Relaxed structures from a DFT study of interstitial H near the interface of amorphous HfO2 on amorphous SiO2

They can include metastable forms and reference structures, such as a clean host or a free molecule. Learned potentials proposed many of the starting structures, and made any amorphous part.

A periodic cell (HHf40O150Si35, charge -1), relaxed in r2SCAN:
226
Lattice="11 0 0 0 11 0 0 0 24.3671" pbc="T T T"
O 7.081 3.69 0.081
Hf 8.087 7.37 0.127
Si 8.031 2.353 0.18
Hf 3.314 10.75 0.24
O 0.79 8.695 0.491
O 1.263 3.251 0.572
O 7.047 1.213 0.854
Hf 4.359 7.601 0.935
O 9.364 2.784 1.043
Hf 10.644 4.628 1.146
O 6.284 8.015 1.232
O 1.607 0.265 1.268
O 8.802 5.781 1.314
Hf 10.819 10.315 1.323
O 9.076 8.704 1.41
Hf 7.309 10.096 1.484
O 3.965 0.872 1.875
O 3.457 9.271 1.888
O 9.072 0.162 1.969
Hf 2.218 2.101 2.123
O 0.634 5.91 2.329
O 4.144 3.339 2.496
O 3.432 6.696 2.482
Hf 5.653 1.928 2.655
O 7.395 2.939 2.824
O 5.863 10.796 2.904
O 0.229 1.503 2.98
Hf 7.847 4.921 2.982
O 0.253 9.092 2.979
Hf 9.291 1.91 3.115
O 9.829 4.141 3.163
Hf 1.669 7.604 3.279
O 7.634 9.207 3.315
O 1.584 3.542 3.433
O 5.928 5.477 3.42
Hf 9.384 8.275 3.466
Hf 3.728 10.454 3.527
Hf 3.98 5.038 3.663
O 2.579 1.035 3.97
O 8.3 6.64 4.073
O 8.248 0.61 4.378
Hf 0.334 5.011 4.378
O 10.939 7.109 4.528
O 2.785 8.775 4.484
O 5.412 1.713 4.599
O 2.207 5.989 4.625
Hf 6.715 10.12 4.849
Hf 1.126 2.048 5.025
O 7.676 4.375 5.015
O 9.991 2.421 5.188
O 4.73 10.201 5.208
O 3.864 3.86 5.318
O 6.168 8.189 5.326
O 9.353 9.058 5.359
Hf 6.689 6.222 5.497
O 0.316 0.214 5.647
O 4.609 6.228 5.599
O 1.255 3.933 5.854
Hf 9.262 0.384 6.102
O 10.07 5.309 6.072
Hf 4.2 8.348 6.14
Hf 4.463 2.172 6.296
Hf 9.92 7.353 6.397
Hf 8.832 3.703 6.496
O 2.446 1.651 6.625
Hf 2.783 5.179 6.618
O 7.385 10.611 6.705
O 7.995 7.02 6.958
O 8.371 1.854 7.137
H 7.14 4.934 7.07
Hf 0.986 10.117 7.15
O 0.573 8.11 7.226
O 2.925 9.799 7.196
O 3.122 7.062 7.427
O 4.955 0.547 7.473
O 5.944 2.838 7.554
O 9.946 10.353 7.757
O 5.128 8.699 7.897
O 3.428 3.7 7.956
O 1.249 5.519 8.019
O 0.081 2.946 8.075
Hf 6.821 0.922 8.221
O 5.505 5.74 8.442
Hf 1.874 2.239 8.539
O 8.868 4.208 8.479
O 1.119 0.332 8.733
Hf 7.671 5.942 8.738
Hf 4.038 10.402 8.896
Hf 1.731 7.353 8.958
O 9.685 6.518 9.08
Hf 5.165 3.86 9.205
Hf 10.807 4.611 9.181
Hf 4.851 7.413 9.403
O 3.48 1.364 9.506
O 8.489 1.026 9.614
O 3.155 8.689 9.597
O 6.097 10.403 9.553
O 0.413 8.841 9.726
Hf 10.215 10.682 9.735
O 6.915 7.52 9.808
O 6.033 2.118 10.065
O 6.949 4.5 10.105
O 3.304 6.192 10.053
O 1.425 3.518 10.302
Hf 8.06 2.832 10.527
O 0.808 6.122 10.516
O 9.037 9.241 10.636
O 9.867 3.7 10.884
Hf 10.267 7.544 10.856
Hf 7.046 9.305 10.943
O 4.033 3.764 10.958
O 10.892 0.905 11.088
O 5.089 8.374 11.329
O 3.927 10.677 11.321
Hf 4.23 1.737 11.418
Hf 2.499 5.077 11.477
Hf 0.277 2.618 11.871
O 8.863 6.563 11.936
Si 4.167 9.373 12.233
O 7.252 10.827 12.16
O 2.405 1.958 12.359
O 7.95 2.345 12.403
O 0.285 7.817 12.525
O 5.479 1.643 12.925
Si 7.021 1.162 13.025
O 0.971 4.364 12.989
O 7.196 8.192 13.001
O 2.88 8.729 12.979
O 3.421 5.884 13.06
Si 8.32 7.035 13.351
O 5.151 9.759 13.498
Si 1.857 1.469 13.841
O 0.322 1.911 13.764
O 2.014 10.901 14.01
Si 0.004 7.61 14.081
O 7.647 5.863 14.236
Si 6.118 8.667 14.176
O 9.607 4.166 14.285
O 9.402 7.796 14.297
Si 2.26 9.368 14.347
Si 0.2 4.59 14.433
Si 4.276 6.032 14.405
O 5.305 7.309 14.452
O 7.456 0.882 14.563
O 5.043 4.61 14.642
O 0.386 6.17 14.684
O 2.787 2.213 14.913
O 0.894 8.702 14.866
Si 8.372 4.754 15.173
O 7.027 9.362 15.33
O 3.316 9.268 15.568
Si 7.666 10.831 15.744
O 7.204 3.789 15.786
O 0.685 3.899 15.815
O 3.436 6.268 15.795
Si 5.587 3.903 15.998
O 9.217 10.884 16.247
O 4.932 2.446 16.315
Si 3.376 2.01 16.399
O 9.123 5.435 16.43
O 0.294 1.448 16.845
O 3.063 0.515 16.898
Si 3.342 9.943 17.028
O 6.863 0.289 17.066
Si 0.877 2.964 17.109
Si 4.189 6.197 17.232
O 5.063 4.817 17.256
Si 10 0.66 17.445
O 2.478 2.933 17.387
O 5.301 7.353 17.465
O 4.781 9.855 17.67
Si 8.931 5.724 17.994
O 2.377 9.102 18.011
O 9.135 1.817 18.221
O 7.622 6.575 18.219
Si 6.168 10.389 18.19
O 3.092 6.489 18.391
O 0.141 3.488 18.461
O 10.202 6.556 18.518
Si 6.434 7.533 18.605
O 7.001 9.051 18.571
O 10.376 10.588 18.605
O 8.697 4.349 18.802
Si 9.676 3.104 19.06
Si 2.603 7.894 19.075
O 5.959 0.281 19.501
O 1.207 7.632 19.771
Si 10.67 7.237 19.898
O 5.904 7.112 20.078
Si 9.889 10.21 20.109
O 3.653 8.384 20.225
O 9.852 8.6 20.235
O 8.414 10.783 20.426
Si 7.007 0.524 20.689
O 9.682 2.847 20.67
O 7.199 2.112 20.801
O 10.486 6.155 21.094
Si 4.734 7.552 21.111
O 10.918 10.893 21.16
Si 8.37 2.854 21.631
O 3.953 6.271 21.716
O 7.844 4.331 22.008
O 6.328 10.975 22.035
O 5.432 8.494 22.247
Si 0.445 0.323 22.622
O 1 1.865 22.6
O 1.084 7.494 22.568
O 5.239 4.224 22.678
Si 10.718 6.562 22.652
O 2.635 4.095 22.785
Si 3.908 5.134 22.891
O 1.752 10.273 22.928
O 8.563 2.038 23.028
Si 6.147 9.732 23.021
O 9.479 7.442 23.139
Si 6.727 4.637 23.157
Si 2.011 2.777 23.513
Si 1.626 8.665 23.508
O 6.801 6.173 23.553
O 10.879 5.321 23.677
O 10.447 0.002 23.819
O 7.531 9.352 23.775
O 3.21 8.6 23.856
O 3.144 1.743 24.036
O 3.965 5.918 24.295
O 5.267 10.244 24.295

A periodic cell (HHf40O150Si35, net moment 1 μB), relaxed in r2SCAN:
226
Lattice="11 0 0 0 11 0 0 0 24.3671" pbc="T T T"
O 7.065 3.641 0.094
Hf 8.066 7.323 0.148
Si 8.047 2.332 0.183
Hf 3.3 10.717 0.251
O 0.813 8.625 0.483
O 1.233 3.251 0.566
O 7.084 1.189 0.894
Hf 4.359 7.572 0.922
O 9.367 2.769 1.064
Hf 10.64 4.625 1.135
O 1.584 0.233 1.286
O 6.277 7.994 1.258
Hf 10.823 10.238 1.256
O 8.77 5.736 1.37
O 9.077 8.666 1.418
Hf 7.323 10.063 1.495
O 3.984 0.834 1.871
O 3.422 9.236 1.894
O 9.129 0.126 1.979
Hf 2.26 2.105 2.081
O 0.634 5.922 2.308
O 4.211 3.305 2.436
O 3.454 6.675 2.484
Hf 5.696 1.906 2.649
O 7.442 2.91 2.912
O 5.871 10.774 2.911
O 0.301 1.616 3.006
O 0.253 9.096 2.973
Hf 9.33 1.87 3.106
Hf 7.908 4.881 3.083
O 9.875 4.116 3.201
Hf 1.69 7.63 3.256
O 7.63 9.181 3.327
O 1.775 3.63 3.389
O 5.947 5.369 3.519
Hf 9.395 8.269 3.472
Hf 3.74 10.444 3.519
Hf 3.914 4.966 3.616
O 2.616 1.034 3.954
O 8.298 6.634 4.112
Hf 0.396 5.03 4.338
O 8.27 0.575 4.373
O 10.934 7.119 4.508
O 2.785 8.782 4.496
O 5.425 1.71 4.6
O 2.206 6.015 4.618
Hf 6.719 10.129 4.854
Hf 1.167 2.013 5.002
O 10.048 2.322 5.193
O 7.785 4.381 5.234
O 4.729 10.214 5.221
O 3.893 3.894 5.329
Hf 6.587 6.235 5.434
O 6.185 8.208 5.397
O 9.311 9.024 5.39
O 4.528 6.315 5.561
O 0.354 0.172 5.688
O 1.289 3.904 5.811
Hf 9.274 0.344 6.101
O 10.202 5.319 6.064
Hf 4.184 8.383 6.152
Hf 4.481 2.192 6.29
Hf 9.887 7.301 6.383
Hf 9.105 3.627 6.535
H 6.179 4.434 6.545
O 2.479 1.68 6.623
Hf 2.79 5.205 6.6
O 7.365 10.632 6.711
O 7.962 6.68 6.981
O 8.414 1.835 7.147
O 0.548 8.05 7.211
Hf 0.935 10.076 7.223
O 2.889 9.819 7.259
O 4.962 0.612 7.512
O 5.97 2.926 7.546
O 3.16 7.068 7.462
O 9.889 10.316 7.776
O 5.126 8.751 7.917
O 0.02 3.037 7.996
O 3.449 3.739 7.957
O 1.275 5.509 8.032
Hf 6.843 0.955 8.223
O 8.793 4.26 8.44
O 5.652 5.773 8.381
Hf 1.85 2.284 8.507
O 1.003 0.437 8.708
Hf 7.717 6.024 8.923
Hf 1.746 7.359 8.94
Hf 4.054 10.418 8.925
O 9.727 6.562 9.106
Hf 5.153 3.938 9.223
Hf 10.796 4.654 9.193
Hf 4.863 7.436 9.393
O 3.403 1.366 9.499
O 8.481 1.082 9.644
O 3.17 8.677 9.624
O 6.12 10.458 9.572
O 0.438 8.9 9.669
Hf 10.174 10.761 9.745
O 6.931 7.612 9.829
O 6.008 2.181 10.032
O 3.386 6.137 10.008
O 6.933 4.571 10.2
O 1.389 3.541 10.268
O 0.857 6.175 10.518
Hf 8.015 2.873 10.582
O 9.052 9.291 10.662
O 9.842 3.726 10.866
Hf 10.329 7.634 10.872
O 4.014 3.766 10.962
Hf 7.056 9.377 10.99
O 10.868 0.928 11.131
O 5.101 8.395 11.313
O 3.93 10.681 11.296
Hf 4.191 1.75 11.408
Hf 2.513 5.1 11.48
Hf 0.263 2.652 11.88
O 8.883 6.621 11.879
Si 4.169 9.381 12.224
O 7.286 10.898 12.19
O 2.381 1.972 12.35
O 7.9 2.418 12.455
O 0.317 7.86 12.541
O 5.44 1.657 12.91
O 0.991 4.39 12.978
O 3.439 5.922 13.036
O 7.213 8.223 12.99
O 2.889 8.75 12.982
Si 6.988 1.212 13.067
Si 8.336 7.053 13.313
O 5.173 9.778 13.468
Si 1.843 1.484 13.842
O 0.314 1.953 13.769
O 1.98 10.912 13.985
Si 0.02 7.628 14.098
O 7.662 5.864 14.169
Si 6.132 8.691 14.172
O 9.626 4.187 14.258
O 9.414 7.799 14.276
Si 0.217 4.605 14.433
Si 4.29 6.056 14.393
O 5.324 7.33 14.439
Si 2.263 9.391 14.35
O 7.394 0.935 14.606
O 5.044 4.627 14.615
O 0.409 6.185 14.678
O 2.791 2.209 14.906
O 0.906 8.715 14.887
Si 8.377 4.771 15.137
O 7.034 9.395 15.322
O 3.332 9.308 15.557
O 7.207 3.808 15.746
O 0.693 3.915 15.814
O 3.445 6.294 15.775
Si 7.663 10.862 15.761
Si 5.591 3.916 15.972
O 9.227 10.925 16.213
O 4.942 2.456 16.286
Si 3.387 2.02 16.394
O 9.114 5.462 16.396
O 0.311 1.462 16.839
O 3.074 0.532 16.911
Si 3.354 9.958 17.032
O 6.894 0.288 17.11
Si 0.891 2.978 17.11
O 5.066 4.828 17.228
Si 4.189 6.206 17.219
Si 10.013 0.672 17.429
O 2.493 2.954 17.375
O 5.297 7.361 17.468
O 4.798 9.866 17.659
Si 8.931 5.728 17.968
O 2.393 9.103 18.007
O 9.154 1.82 18.223
O 7.619 6.57 18.206
Si 6.177 10.382 18.216
O 3.086 6.484 18.374
O 0.155 3.497 18.464
O 10.204 6.556 18.494
Si 6.433 7.522 18.609
O 6.999 9.039 18.597
O 10.373 10.576 18.572
O 8.705 4.349 18.77
Si 9.687 3.113 19.055
Si 2.604 7.888 19.067
O 5.956 0.263 19.533
O 1.205 7.625 19.759
Si 10.666 7.232 19.878
O 5.902 7.083 20.079
Si 9.898 10.202 20.08
O 3.652 8.362 20.226
O 9.85 8.595 20.218
O 8.433 10.789 20.421
Si 7.02 0.512 20.705
O 9.681 2.865 20.669
O 7.202 2.101 20.824
O 10.461 6.152 21.077
Si 4.734 7.529 21.108
O 10.949 10.877 21.12
Si 8.377 2.85 21.637
O 3.954 6.252 21.724
O 7.838 4.318 22.035
O 6.365 10.953 22.06
O 5.438 8.47 22.249
O 1.066 7.471 22.547
Si 0.452 0.291 22.59
O 1.006 1.833 22.597
Si 10.691 6.548 22.636
O 5.224 4.19 22.691
O 2.622 4.072 22.78
Si 3.898 5.11 22.89
O 1.757 10.243 22.928
O 8.59 2.03 23.037
Si 6.147 9.705 23.029
Si 6.709 4.598 23.177
O 9.453 7.413 23.154
Si 1.987 2.767 23.514
Si 1.637 8.624 23.485
O 6.772 6.132 23.596
O 10.851 5.307 23.668
O 3.217 8.57 23.844
O 7.521 9.314 23.806
O 10.44 10.948 23.772
O 3.103 1.749 24.112
O 3.945 5.888 24.301
O 5.254 10.221 24.296

A periodic cell (HHf40O150Si35, charge +2, net moment 1 μB), relaxed in r2SCAN:
226
Lattice="11 0 0 0 11 0 0 0 24.3671" pbc="T T T"
O 6.991 3.67 0.102
Hf 8.024 7.379 0.131
Si 7.99 2.387 0.199
Hf 3.278 10.735 0.231
O 0.846 8.605 0.506
O 1.162 3.295 0.559
Hf 4.363 7.632 0.83
O 7.076 1.251 1
O 9.282 2.844 1.113
Hf 10.568 4.642 1.127
O 6.256 8.077 1.235
Hf 10.751 10.21 1.184
O 1.524 0.235 1.302
O 9.05 8.748 1.391
O 8.713 5.877 1.508
Hf 7.266 10.107 1.503
O 3.419 9.299 1.84
O 3.953 0.898 1.881
O 9.152 0.172 2.035
Hf 2.197 2.067 2
O 0.638 5.869 2.288
O 3.475 6.76 2.423
O 4.123 3.426 2.594
Hf 5.619 1.971 2.74
O 0.213 9.121 2.946
O 5.804 10.799 2.943
O 0.232 1.691 2.951
O 7.347 3.05 3.023
Hf 9.144 1.929 3.129
Hf 7.917 5.035 3.233
Hf 1.622 7.636 3.164
O 9.796 4.147 3.261
O 7.556 9.156 3.307
O 1.412 3.391 3.407
Hf 9.355 8.311 3.434
Hf 3.69 10.456 3.505
Hf 4.087 5.259 3.627
O 6.026 5.617 3.623
O 2.526 1.037 3.936
Hf 0.34 5.032 4.338
O 8.115 0.614 4.361
O 8.406 6.687 4.37
O 10.956 7.131 4.423
O 2.756 8.738 4.435
H 3.392 3.159 4.508
O 2.216 5.938 4.516
O 5.312 1.712 4.66
Hf 6.639 10.076 4.862
Hf 1.08 1.933 5.063
O 9.964 2.284 5.172
O 3.784 3.762 5.165
O 4.649 10.191 5.232
O 9.285 9.116 5.314
O 6.081 8.135 5.424
O 7.639 4.446 5.484
O 4.487 6.111 5.604
O 0.277 0.126 5.7
O 1.258 3.877 5.784
Hf 6.558 6.204 5.809
O 10.173 5.304 6.044
Hf 9.18 0.309 6.076
Hf 4.089 8.373 6.142
Hf 9.828 7.309 6.235
Hf 4.472 2.1 6.454
O 2.42 1.635 6.642
Hf 9.089 3.592 6.61
Hf 2.701 5.139 6.594
O 7.284 10.623 6.694
O 8.061 6.852 7.104
O 0.458 8.028 7.137
O 8.376 1.807 7.168
O 3.063 7.031 7.347
Hf 0.811 10.055 7.285
O 2.775 9.726 7.353
O 4.915 0.5 7.547
O 5.939 2.854 7.598
O 3.481 3.679 7.841
O 9.784 10.325 7.782
O 5.067 8.697 7.896
O 10.997 3.047 7.963
O 1.275 5.468 8.031
O 5.886 5.776 8.037
Hf 6.8 0.948 8.277
Hf 1.81 2.224 8.546
O 8.793 4.241 8.497
O 0.876 0.468 8.721
Hf 1.674 7.39 8.803
Hf 7.827 6.052 8.989
Hf 4.03 10.299 8.984
Hf 5.13 4.007 9.244
Hf 10.819 4.607 9.245
O 9.832 6.488 9.237
Hf 4.936 7.351 9.376
O 3.356 1.264 9.47
O 0.444 8.937 9.56
O 6.099 10.417 9.607
O 8.439 1.127 9.668
O 3.194 8.444 9.651
O 6.956 7.6 9.835
Hf 10.075 10.809 9.766
O 3.813 5.756 9.867
O 5.983 2.197 10.039
O 6.864 4.643 10.198
O 1.385 3.507 10.254
O 1.09 6.25 10.5
Hf 7.968 2.923 10.604
O 9.071 9.262 10.669
O 9.843 3.702 10.893
Hf 10.43 7.676 10.905
O 3.993 3.624 10.981
Hf 7.067 9.347 11.05
O 10.834 0.905 11.161
O 3.874 10.557 11.248
O 5.119 8.313 11.292
Hf 4.178 1.651 11.395
Hf 2.6 5.051 11.464
Hf 0.268 2.616 11.931
O 8.985 6.636 11.875
Si 4.181 9.289 12.215
O 7.373 10.919 12.154
O 2.367 1.887 12.332
O 7.836 2.465 12.462
O 0.371 7.931 12.572
O 5.421 1.553 12.886
O 1.071 4.356 12.959
O 3.518 5.906 12.973
O 7.282 8.207 12.98
O 2.945 8.675 13.041
Si 6.991 1.199 13.057
Si 8.413 7.041 13.316
O 5.249 9.742 13.381
O 0.339 1.911 13.794
Si 1.87 1.431 13.855
O 2.024 10.861 13.99
O 7.722 5.841 14.133
Si 0.079 7.636 14.129
O 9.688 4.178 14.231
Si 6.181 8.67 14.158
O 9.471 7.786 14.296
Si 0.28 4.592 14.423
Si 4.341 6.038 14.361
O 5.375 7.309 14.397
Si 2.33 9.355 14.401
O 7.406 0.925 14.585
O 5.083 4.608 14.58
O 0.481 6.171 14.63
O 2.821 2.188 14.889
O 0.976 8.684 14.953
Si 8.426 4.748 15.117
O 7.06 9.388 15.304
O 3.425 9.308 15.584
O 7.244 3.794 15.714
O 3.482 6.295 15.727
O 0.734 3.912 15.81
Si 7.658 10.866 15.757
Si 5.628 3.913 15.951
O 9.21 10.948 16.231
O 4.968 2.462 16.27
Si 3.416 2.019 16.386
O 9.145 5.446 16.382
O 0.316 1.47 16.84
O 3.106 0.53 16.899
O 6.825 0.289 17.063
Si 0.915 2.978 17.116
Si 3.368 9.96 17.066
O 5.104 4.846 17.191
Si 4.225 6.223 17.18
Si 10.019 0.686 17.437
O 2.518 2.948 17.367
O 5.336 7.38 17.416
O 4.761 9.853 17.798
Si 8.945 5.728 17.952
O 2.353 9.103 17.985
O 7.635 6.575 18.192
Si 6.179 10.395 18.22
O 9.172 1.822 18.262
O 3.125 6.509 18.335
O 0.178 3.501 18.47
O 10.215 6.562 18.477
Si 6.457 7.547 18.573
O 7.037 9.062 18.563
O 10.38 10.571 18.559
O 8.725 4.357 18.77
Si 2.602 7.891 19.043
Si 9.709 3.128 19.071
O 6.008 0.304 19.521
O 1.224 7.578 19.762
Si 10.674 7.231 19.861
O 5.906 7.137 20.05
Si 9.912 10.207 20.066
O 3.637 8.394 20.21
O 9.877 8.602 20.218
O 8.463 10.804 20.454
Si 7.056 0.549 20.698
O 9.699 2.909 20.698
O 7.228 2.137 20.834
O 10.426 6.167 21.075
Si 4.733 7.571 21.074
O 10.981 10.889 21.093
Si 8.387 2.893 21.653
O 3.951 6.295 21.703
O 6.367 0.005 22.05
O 7.833 4.357 22.065
O 5.435 8.5 22.246
Si 0.435 0.321 22.563
O 0.984 1.863 22.596
Si 10.638 6.581 22.622
O 1.028 7.485 22.552
O 5.196 4.226 22.669
O 2.589 4.117 22.779
Si 3.875 5.151 22.858
Si 6.135 9.757 23.001
O 1.731 10.277 22.958
O 8.569 2.077 23.074
Si 6.674 4.627 23.172
O 9.421 7.474 23.154
Si 1.935 2.825 23.506
Si 1.62 8.637 23.471
O 6.744 6.158 23.626
O 10.746 5.347 23.685
O 10.404 10.962 23.733
O 3.21 8.615 23.791
O 7.495 9.378 23.817
O 3.024 1.812 24.186
O 3.925 5.928 24.276
O 5.226 10.286 24.267

A periodic cell (HHf40O150Si35, charge +2, net moment 1 μB), relaxed in HSE06:
226
Lattice="11 0 0 0 11 0 0 0 24.3671" pbc="T T T"
O 7.005 3.69 0.094
Hf 8.015 7.374 0.12
Si 7.968 2.383 0.184
Hf 3.273 10.772 0.224
O 0.782 8.672 0.498
O 1.158 3.277 0.623
Hf 4.33 7.642 0.841
O 7.017 1.27 0.961
O 9.279 2.819 1.087
Hf 10.544 4.645 1.106
O 6.231 8.051 1.217
O 1.551 0.24 1.277
Hf 10.753 10.28 1.251
O 9.028 8.722 1.391
O 8.726 5.849 1.507
Hf 7.234 10.094 1.477
O 3.922 0.925 1.912
O 3.413 9.299 1.853
O 9.032 0.132 1.973
Hf 2.129 2.039 2.092
O 0.662 5.814 2.309
O 3.45 6.747 2.452
O 4.234 3.485 2.565
Hf 5.626 1.999 2.701
O 5.807 10.806 2.935
O 0.173 1.499 2.985
O 7.372 3.023 3.013
O 0.198 9.105 2.957
Hf 9.208 1.861 3.091
O 9.835 4.105 3.232
Hf 7.924 4.974 3.222
Hf 1.624 7.645 3.216
O 7.526 9.134 3.293
Hf 9.323 8.293 3.413
Hf 3.724 10.444 3.491
O 1.646 3.411 3.638
Hf 4.096 5.234 3.623
O 6.041 5.605 3.628
O 2.476 0.918 3.938
Hf 0.367 4.999 4.288
O 8.16 0.569 4.364
O 8.388 6.669 4.352
O 10.942 7.106 4.392
O 2.783 8.722 4.457
O 5.309 1.73 4.635
H 2.943 3.435 4.601
O 2.206 5.942 4.614
Hf 6.658 10.094 4.838
Hf 1.024 1.801 5.022
O 9.963 2.26 5.186
O 3.67 3.789 5.187
O 4.668 10.197 5.236
O 9.264 9.074 5.315
O 7.65 4.436 5.442
O 6.099 8.159 5.443
O 4.521 6.134 5.607
O 0.251 0.051 5.733
Hf 6.595 6.229 5.738
O 1.217 3.802 5.9
O 10.201 5.277 5.981
Hf 9.166 0.295 6.102
Hf 9.856 7.292 6.203
Hf 4.127 8.403 6.152
Hf 4.459 2.111 6.392
O 2.426 1.609 6.613
Hf 9.087 3.595 6.566
Hf 2.778 5.216 6.619
O 7.274 10.65 6.69
O 8.094 6.801 7.075
O 0.479 8.021 7.125
O 8.393 1.819 7.185
O 3.189 7.035 7.439
O 2.756 9.704 7.404
Hf 0.79 10.046 7.353
O 4.9 0.534 7.549
O 5.924 2.867 7.571
O 0.096 3.159 7.778
O 3.48 3.691 7.85
O 9.765 10.304 7.811
O 5.091 8.745 7.91
O 1.291 5.535 7.988
O 5.892 5.778 8.064
Hf 6.785 0.975 8.262
Hf 1.871 2.233 8.512
O 8.865 4.267 8.459
O 0.808 0.553 8.715
Hf 1.709 7.428 8.805
Hf 7.835 6.047 8.97
Hf 4.058 10.306 8.99
Hf 5.147 4.012 9.233
Hf 10.85 4.662 9.214
O 9.843 6.504 9.244
Hf 4.949 7.356 9.353
O 3.346 1.262 9.482
O 0.467 8.963 9.542
O 6.121 10.446 9.605
O 8.439 1.148 9.667
O 3.222 8.458 9.683
O 6.972 7.607 9.809
Hf 10.051 10.848 9.785
O 3.843 5.761 9.894
O 5.989 2.215 10.03
O 1.383 3.512 10.2
O 6.903 4.63 10.176
O 1.103 6.253 10.461
Hf 7.984 2.922 10.619
O 9.086 9.271 10.669
O 9.87 3.695 10.839
Hf 10.435 7.693 10.895
O 3.993 3.623 10.975
Hf 7.075 9.349 11.038
O 10.815 0.9 11.204
O 3.913 10.571 11.248
O 5.148 8.327 11.28
Hf 4.197 1.659 11.403
Hf 2.628 5.067 11.464
Hf 0.295 2.626 11.902
O 8.995 6.646 11.856
Si 4.205 9.295 12.206
O 7.392 10.913 12.152
O 2.377 1.894 12.331
O 7.86 2.454 12.468
O 0.396 7.881 12.557
O 5.452 1.554 12.879
O 1.07 4.367 12.94
O 3.538 5.91 12.977
O 7.295 8.203 12.971
O 2.952 8.703 13.017
Si 7.017 1.187 13.061
Si 8.425 7.036 13.299
O 5.268 9.733 13.378
Si 1.859 1.435 13.848
O 0.348 1.965 13.783
O 1.944 10.86 13.949
O 7.735 5.835 14.109
Si 0.094 7.606 14.114
O 9.688 4.179 14.245
Si 6.204 8.666 14.152
O 9.488 7.774 14.271
Si 0.283 4.571 14.419
Si 4.36 6.043 14.366
O 5.395 7.311 14.4
Si 2.31 9.371 14.368
O 7.431 0.909 14.586
O 5.091 4.611 14.583
O 0.487 6.149 14.633
O 2.833 2.139 14.893
O 0.983 8.663 14.927
Si 8.428 4.761 15.12
O 7.09 9.38 15.29
O 3.4 9.361 15.548
O 7.246 3.811 15.716
O 3.502 6.301 15.727
O 0.74 3.899 15.807
Si 7.695 10.851 15.756
Si 5.63 3.91 15.952
O 9.247 10.936 16.226
O 4.972 2.458 16.261
Si 3.424 2.011 16.395
O 9.13 5.483 16.377
O 0.334 1.464 16.844
O 3.115 0.538 16.945
Si 3.375 9.964 17.047
O 6.879 0.26 17.073
Si 0.924 2.973 17.119
O 5.092 4.828 17.191
Si 4.218 6.204 17.189
Si 10.036 0.684 17.439
O 2.527 2.955 17.357
O 5.325 7.35 17.46
O 4.798 9.833 17.705
Si 8.945 5.74 17.953
O 2.384 9.09 17.968
O 9.181 1.828 18.234
O 7.623 6.553 18.218
Si 6.189 10.368 18.204
O 3.099 6.484 18.322
O 0.19 3.488 18.474
O 10.2 6.588 18.483
Si 6.448 7.521 18.608
O 7.021 9.035 18.586
O 10.388 10.592 18.583
O 8.745 4.356 18.744
Si 2.606 7.877 19.026
Si 9.713 3.124 19.059
O 5.978 0.278 19.499
O 1.224 7.594 19.742
Si 10.677 7.25 19.862
O 5.91 7.113 20.086
Si 9.903 10.226 20.083
O 3.647 8.364 20.188
O 9.895 8.623 20.232
O 8.432 10.791 20.43
Si 7.021 0.522 20.681
O 9.66 2.897 20.68
O 7.192 2.107 20.82
O 10.448 6.183 21.073
Si 4.717 7.546 21.083
O 10.928 10.931 21.134
Si 8.346 2.875 21.631
O 3.928 6.275 21.705
O 7.788 4.336 22.029
O 6.332 10.964 22.024
O 5.387 8.48 22.263
Si 0.412 0.354 22.597
O 0.963 1.894 22.634
Si 10.647 6.595 22.62
O 1.015 7.523 22.564
O 5.172 4.222 22.694
O 2.566 4.128 22.831
Si 3.857 5.151 22.878
Si 6.108 9.734 22.997
O 1.714 10.309 22.951
O 8.532 2.072 23.055
O 9.409 7.452 23.146
Si 6.66 4.624 23.16
Si 1.581 8.686 23.485
Si 1.932 2.827 23.553
O 6.749 6.151 23.602
O 10.772 5.359 23.679
O 10.407 0.006 23.786
O 3.167 8.648 23.821
O 7.473 9.352 23.796
O 3.035 1.814 24.18
O 3.912 5.949 24.279
O 5.226 10.275 24.275
